Relaxed surfaces of TmCl3I3Cu3 (P-31m)

Miller indices refer to the conventional cell with roughly a = 7.0 Å, c = 13.7 Å. A slab's termination, or an adsorbate's site, needn't be the most stable one. Unless it was free, the lattice is the bulk crystal's, which may come from another functional.

A (0001) slab (6 Cl, 6 Cu, 6 I and 2 Tm atoms), relaxed in r2SCAN with the first 9 atoms held:
20
Lattice="7.0349 0 0 -3.5175 6.0924 0 0 0 25.5709" pbc="T T F"
Cu 4.689 0 10.234
Cu 1.173 2.032 10.234
Cu -2.344 4.061 10.234
I 2.343 0 11.505
I -1.171 2.029 11.505
I 2.346 4.063 11.505
Cl 4.356 0 15.037
Cl 1.339 2.32 15.037
Cl -2.178 3.773 15.037
I 4.69 0 7.65
I 1.173 2.031 7.65
I -2.345 4.061 7.65
Cu 2.345 0 8.921
Cu -1.173 2.031 8.921
Cu 2.345 4.061 8.921
Tm 3.517 2.031 16.479
Tm 0 4.062 16.479
Cl 2.696 0 17.929
Cl -1.348 2.334 17.929
Cl 2.17 3.758 17.929

A (10-13) slab (18 Cl, 18 Cu, 18 I and 6 Tm atoms), relaxed in r2SCAN:
60
Lattice="7.0349 0 0 3.5175 22.9041 0 0 0 26.141" pbc="T T F"
I 5.558 1.353 6.282
I 4.766 21.169 7.685
Cu 0.332 0.823 7.906
Cl 6.95 13.24 7.893
Cl 5.095 10.045 7.974
Cu 4.792 1.084 8.63
Cl 1.587 9.123 8.573
I 8.248 19.625 8.969
I 2.334 2.053 9.057
Tm 7.148 11.189 9.106
Cu 9.683 21.795 9.05
Cu 5.855 20.328 9.95
Cu 4.835 22.726 9.96
Tm 3.636 9.713 10.087
Cl 4.43 7.238 10.152
I 4.751 17.901 10.244
Cl 2.298 11.923 10.348
I 5.789 0.606 10.936
Cl 5.721 10.874 11.22
Cu 9.418 18.66 11.183
Cu 8.217 21.032 11.151
Cl 1.332 5.62 11.444
I 8.262 16.253 11.504
I 5.843 21.758 12.13
Cl 4.862 4.369 12.416
Cl 2.655 9.05 12.415
Cu 4.681 19.349 12.388
Tm 3.515 6.593 12.504
Cu 5.899 17.004 12.475
I 4.731 14.598 12.784
I 9.338 20.083 13.357
Tm 7.037 5.183 13.637
Cl 0.862 2.726 13.726
Cl 5.69 7.408 13.725
Cu 8.171 17.676 13.667
Cu 2.354 15.332 13.753
I 8.227 12.922 14.011
I 5.808 18.427 14.637
Cl 2.185 6.156 14.697
Cl 4.831 0.902 14.921
Cu 5.853 13.649 14.99
Cu 4.652 16.02 14.958
I 4.764 11.17 15.205
Cl 4.737 22.758 15.793
I 9.319 16.78 15.897
Cl 6.123 4.538 15.989
Tm 6.917 2.064 16.054
Cu 2.2 11.954 16.181
Cu 8.215 14.353 16.191
Tm 3.404 0.587 17.035
I 8.218 9.723 17.084
Cu 4.387 12.886 17.091
I 5.822 15.056 17.172
Cu 5.76 10.692 17.511
Cl 1.93 2.654 17.568
Cl 5.458 1.731 18.167
Cu 3.185 10.953 18.235
Cl 7.12 21.44 18.248
I 2.269 13.512 18.456
I 4.994 10.423 19.859

A (11-21) slab (24 Cl, 24 Cu, 24 I and 8 Tm atoms), relaxed in r2SCAN with the first 34 atoms held:
80
Lattice="12.1848 0 0 -6.0924 14.2448 0 0 0 28.8331" pbc="T T F"
Cu 0 8.483 11.981
Cu 4.061 8.483 11.983
Cu 8.124 8.483 11.983
I 0 5.979 12.622
I 4.063 5.978 12.619
I 8.121 5.978 12.619
Tm 2.031 0.869 12.712
Tm 10.154 0.869 12.712
I -2.029 10.004 12.805
I 2.029 10.004 12.805
I 6.092 10.003 12.803
Cu -2.032 7.499 13.442
Cu 2.032 7.499 13.442
Cu 6.092 7.499 13.444
Cl 6.092 13.923 13.881
Cl -2.32 14.047 14.366
Cl 2.32 14.047 14.366
Cl 2.32 2.803 14.467
Cl 9.865 2.803 14.467
Cl 6.092 2.927 14.952
Cu -2.032 9.352 15.391
Cu 2.032 9.352 15.391
Cu 6.092 9.351 15.389
I -2.029 6.847 16.028
I 2.029 6.847 16.028
I 6.092 6.848 16.031
Tm 4.062 1.737 16.121
Tm 8.123 1.737 16.121
I -4.063 10.872 16.214
I 0 10.871 16.211
I 4.063 10.872 16.214
Cu 0 8.368 16.852
Cu 4.061 8.367 16.851
Cu 8.124 8.367 16.851
Cl -3.129 13.894 7.498
Cl 3.129 13.894 7.498
Cl 6.092 1.489 8.508
I 6.092 5.312 8.832
I -2.03 5.236 8.889
I 2.03 5.236 8.889
I 0 9.186 9.308
I 4.052 9.282 9.338
I 8.133 9.282 9.338
Cu -2.071 7.706 9.353
Cu 2.071 7.706 9.353
Cu 6.092 7.767 9.402
Tm 4.143 0.117 9.513
Tm 8.042 0.117 9.513
Cu 0 6.447 10.061
Cu 4.074 6.403 10.066
Cu 8.111 6.403 10.066
Cl 0 12.849 10.324
Cl 3.634 2.108 11.079
Cl 8.551 2.108 11.079
Cl -3.632 13.142 11.109
Cl 3.632 13.142 11.109
Cl 0 2.022 11.519
Cl 6.092 0.584 17.314
Cl 3.632 3.708 17.724
Cl 8.553 3.708 17.724
Cl 2.458 0.498 17.755
Cl 9.726 0.498 17.755
Cl 0 4.001 18.509
Cu -4.074 10.447 18.767
Cu 0 10.403 18.772
Cu 4.074 10.447 18.767
Tm 1.949 2.489 19.32
Tm 10.236 2.489 19.32
Cu 6.092 9.084 19.431
I 4.052 7.569 19.495
I 8.133 7.569 19.495
I 0 7.664 19.525
Cu -2.071 9.145 19.48
Cu 2.071 9.145 19.48
I -2.03 11.614 19.945
I 2.03 11.614 19.945
I 6.092 11.539 20.001
Cl 0 1.117 20.325
Cl 3.129 2.957 21.335
Cl 9.056 2.957 21.335

A (10-11) slab (12 Cl, 12 Cu, 12 I and 4 Tm atoms), relaxed in r2SCAN:
40
Lattice="7.0349 0 0 3.5175 15.0884 0 0 0 26.1427" pbc="T T F"
I 4.825 3.202 7.417
Cl 3.396 13.162 7.745
Cu 2.57 3.729 8.503
I 2.215 6.285 8.753
Cu 4.473 5.13 9.094
Cl 8.575 10.346 9.234
I 1.075 1.941 9.43
Tm 3.601 11.866 9.74
Cu 5.838 3.211 9.929
Cl 5.075 9.773 10.207
Cu 1.193 4.43 10.46
Cl 5.792 13.083 10.494
I 5.964 5.68 11.031
I 4.634 1.311 11.347
Tm 7.125 11.004 11.27
Cu 2.21 2.379 11.801
Cl 9.219 12.525 11.78
Cu 4.824 3.677 12.373
Cl 7.988 8.891 12.514
I 2.405 4.757 12.81
I 1.112 0.491 13.333
Cl 6.082 11.446 13.629
Cu 5.729 1.571 13.769
Cu 1.307 2.869 14.342
Cl 4.851 7.812 14.363
I 5.918 3.938 14.796
Tm 6.945 9.332 14.873
I 8.106 14.657 15.112
Cl 8.278 7.254 15.649
Cu 2.324 0.819 15.683
Cl 8.995 10.564 15.936
Cu 4.714 2.037 16.214
Tm 3.434 8.471 16.403
I 2.442 3.308 16.713
Cl 5.495 9.99 16.909
Cu 6.079 0.119 17.048
I 4.82 14.051 17.389
Cu 0.948 1.52 17.639
Cl 3.639 7.175 18.398
I 5.728 2.046 18.726
